Relaxed structures: P63/mmc MoS2(0001) on F-43m AlSb(111)B

7 cells of MoS2(0001) on 4 of AlSb(111)B, with [1-540] along [10-1]; the film is strained by +3.8% and +3.8% in the plane and −1.5% along its normal. The learned potential PET-MAD placed the film on the substrate, for up to three pairs of terminations. DFT then relaxed up to 6 Å on each side of the interface, with the rest of the substrate held and the rest of the film rigid, and the same atoms of each slab alone.

The strained slab of P63/mmc MoS2(0001) alone (28 Mo and 56 S atoms), relaxed in r2SCAN+rVV10:
84
Lattice="8.7189 0 0 4.3594 7.5508 0 0 0 34.56" pbc="T T F"
S 6.597 0.812 6.608
S 9.711 1.891 6.608
S 4.106 2.97 6.608
S 7.22 4.048 6.608
S 10.334 5.127 6.608
S 4.729 6.206 6.608
S 7.843 7.284 6.608
Mo 8.466 0.453 8.126
Mo 2.861 1.532 8.126
Mo 5.975 2.611 8.126
Mo 9.089 3.689 8.126
Mo 3.484 4.768 8.126
Mo 6.598 5.847 8.126
Mo 9.712 6.925 8.126
S 6.597 0.812 9.644
S 9.711 1.89 9.644
S 4.106 2.969 9.644
S 7.22 4.048 9.644
S 10.334 5.127 9.644
S 4.729 6.205 9.644
S 7.843 7.284 9.644
S 8.466 0.431 12.703
S 2.861 1.509 12.703
S 5.975 2.588 12.703
S 9.089 3.667 12.703
S 3.484 4.745 12.703
S 6.598 5.824 12.703
S 9.712 6.903 12.703
Mo 6.598 0.79 14.226
Mo 9.711 1.869 14.226
Mo 4.106 2.948 14.226
Mo 7.22 4.027 14.226
Mo 10.334 5.105 14.226
Mo 4.729 6.184 14.226
Mo 7.843 7.263 14.226
S 8.466 0.43 15.749
S 2.861 1.508 15.749
S 5.974 2.587 15.749
S 9.088 3.666 15.749
S 3.483 4.745 15.749
S 6.597 5.823 15.749
S 9.711 6.902 15.749
S 6.594 0.793 18.809
S 9.708 1.871 18.809
S 4.103 2.95 18.809
S 7.217 4.029 18.809
S 10.331 5.107 18.809
S 4.726 6.186 18.809
S 7.84 7.265 18.809
Mo 8.463 0.433 20.332
Mo 2.858 1.511 20.332
Mo 5.972 2.59 20.332
Mo 9.086 3.669 20.332
Mo 3.481 4.747 20.332
Mo 6.595 5.826 20.332
Mo 9.709 6.905 20.332
S 6.595 0.791 21.856
S 9.708 1.87 21.856
S 4.103 2.948 21.856
S 7.217 4.027 21.856
S 10.331 5.106 21.856
S 4.726 6.184 21.856
S 7.84 7.263 21.856
S 8.467 0.436 24.892
S 2.862 1.515 24.892
S 5.976 2.593 24.892
S 9.09 3.672 24.892
S 3.485 4.751 24.892
S 6.598 5.829 24.892
S 9.712 6.908 24.892
Mo 6.598 0.794 26.416
Mo 9.712 1.873 26.416
Mo 4.107 2.952 26.416
Mo 7.221 4.03 26.416
Mo 10.335 5.109 26.416
Mo 4.73 6.188 26.416
Mo 7.844 7.266 26.416
S 8.467 0.434 27.938
S 2.862 1.513 27.938
S 5.976 2.592 27.938
S 9.09 3.671 27.938
S 3.485 4.749 27.938
S 6.599 5.828 27.938
S 9.713 6.907 27.938

The interface (28 Al, 28 Mo, 56 S and 28 Sb atoms), relaxed in r2SCAN+rVV10:
140
Lattice="8.7189 0 0 4.3594 7.5508 0 0 0 64" pbc="T T F"
Sb 10.893 6.286 7.506
Al 10.906 4.044 9.201
Al 8.959 7.416 9.202
Al 12.836 7.406 9.192
Sb 2.177 1.254 9.726
Al 6.551 3.777 10.133
Sb 6.549 1.226 10.422
Sb 4.338 5.048 10.424
Sb 8.759 5.053 10.426
Al 2.179 1.258 12.691
Al 6.539 1.267 13.059
Al 4.367 5.029 13.061
Al 8.71 5.029 13.063
Sb 4.359 2.517 13.841
Sb 8.719 2.517 13.841
Sb 6.539 6.292 13.841
Sb 10.899 6.292 13.841
Al 4.359 2.517 16.511
Al 8.719 2.517 16.511
Al 6.539 6.292 16.511
Al 10.899 6.292 16.511
Sb 0 0 17.401
Sb 4.359 0 17.401
Sb 2.18 3.775 17.401
Sb 6.539 3.775 17.401
Al 0 0 20.07
Al 4.359 0 20.07
Al 2.18 3.775 20.07
Al 6.539 3.775 20.07
Sb 2.18 1.258 20.96
Sb 6.539 1.258 20.96
Sb 4.359 5.034 20.96
Sb 8.719 5.034 20.96
Al 2.18 1.258 23.63
Al 6.539 1.258 23.63
Al 4.359 5.034 23.63
Al 8.719 5.034 23.63
Sb 4.359 2.517 24.52
Sb 8.719 2.517 24.52
Sb 6.539 6.292 24.52
Sb 10.899 6.292 24.52
Al 4.377 2.516 27.19
Al 8.723 2.524 27.189
Al 6.561 6.268 27.181
Al 10.91 6.291 27.206
Sb 6.549 3.767 28.039
Sb 0.056 0.01 28.068
Sb 4.341 0.01 28.099
Sb 2.194 3.742 28.098
Al 12.495 7.154 30.616
Al 6.552 3.768 30.686
Al 10.92 4.461 30.67
Al 9.354 7.164 30.657
Sb 6.589 1.319 31.826
Sb 4.464 4.979 31.899
Sb 8.652 4.957 31.896
S 3.056 0.389 35.179
S 6.164 1.474 35.211
S 9.279 2.545 35.18
S 3.676 3.619 35.193
S 6.788 4.697 35.181
S 9.912 5.786 35.187
S 4.294 6.867 35.183
Mo 4.924 0.029 36.709
Mo 8.032 1.11 36.712
Mo 2.43 2.185 36.707
Mo 5.543 3.265 36.717
Mo 8.662 4.345 36.699
Mo 11.776 5.423 36.705
Mo 6.166 6.5 36.696
S 3.049 0.383 38.22
S 6.165 1.466 38.236
S 9.281 2.548 38.222
S 3.672 3.625 38.229
S 6.794 4.708 38.22
S 9.906 5.779 38.224
S 4.303 6.86 38.223
S 4.937 0.025 41.315
S 8.051 1.104 41.315
S 2.446 2.183 41.315
S 5.56 3.261 41.315
S 8.674 4.34 41.315
S 11.787 5.418 41.315
S 6.183 6.497 41.315
Mo 3.068 0.385 42.838
Mo 6.182 1.464 42.838
Mo 9.296 2.542 42.838
Mo 3.691 3.621 42.838
Mo 6.805 4.7 42.838
Mo 9.919 5.778 42.838
Mo 4.314 6.857 42.838
S 4.936 0.024 44.361
S 8.05 1.103 44.361
S 2.445 2.182 44.361
S 5.559 3.26 44.361
S 8.673 4.339 44.361
S 11.787 5.418 44.361
S 6.182 6.496 44.361
S 3.065 0.387 47.421
S 6.179 1.466 47.421
S 9.293 2.544 47.421
S 3.688 3.623 47.421
S 6.802 4.702 47.421
S 9.916 5.78 47.421
S 4.311 6.859 47.421
Mo 4.934 0.027 48.944
Mo 8.048 1.106 48.944
Mo 2.443 2.184 48.944
Mo 5.557 3.263 48.944
Mo 8.671 4.342 48.944
Mo 11.785 5.42 48.944
Mo 6.18 6.499 48.944
S 3.065 0.385 50.468
S 6.179 1.464 50.468
S 9.293 2.543 50.468
S 3.688 3.621 50.468
S 6.802 4.7 50.468
S 9.916 5.779 50.468
S 4.311 6.857 50.468
S 4.937 0.03 53.504
S 8.051 1.109 53.504
S 2.446 2.188 53.504
S 5.56 3.266 53.504
S 8.674 4.345 53.504
S 11.788 5.424 53.504
S 6.183 6.502 53.504
Mo 3.069 0.389 55.028
Mo 6.183 1.468 55.028
Mo 9.297 2.546 55.028
Mo 3.692 3.625 55.028
Mo 6.806 4.704 55.028
Mo 9.919 5.782 55.028
Mo 4.314 6.861 55.028
S 4.938 0.029 56.55
S 8.052 1.107 56.55
S 2.447 2.186 56.55
S 5.561 3.265 56.55
S 8.675 4.344 56.55
S 11.789 5.422 56.55
S 6.184 6.501 56.55
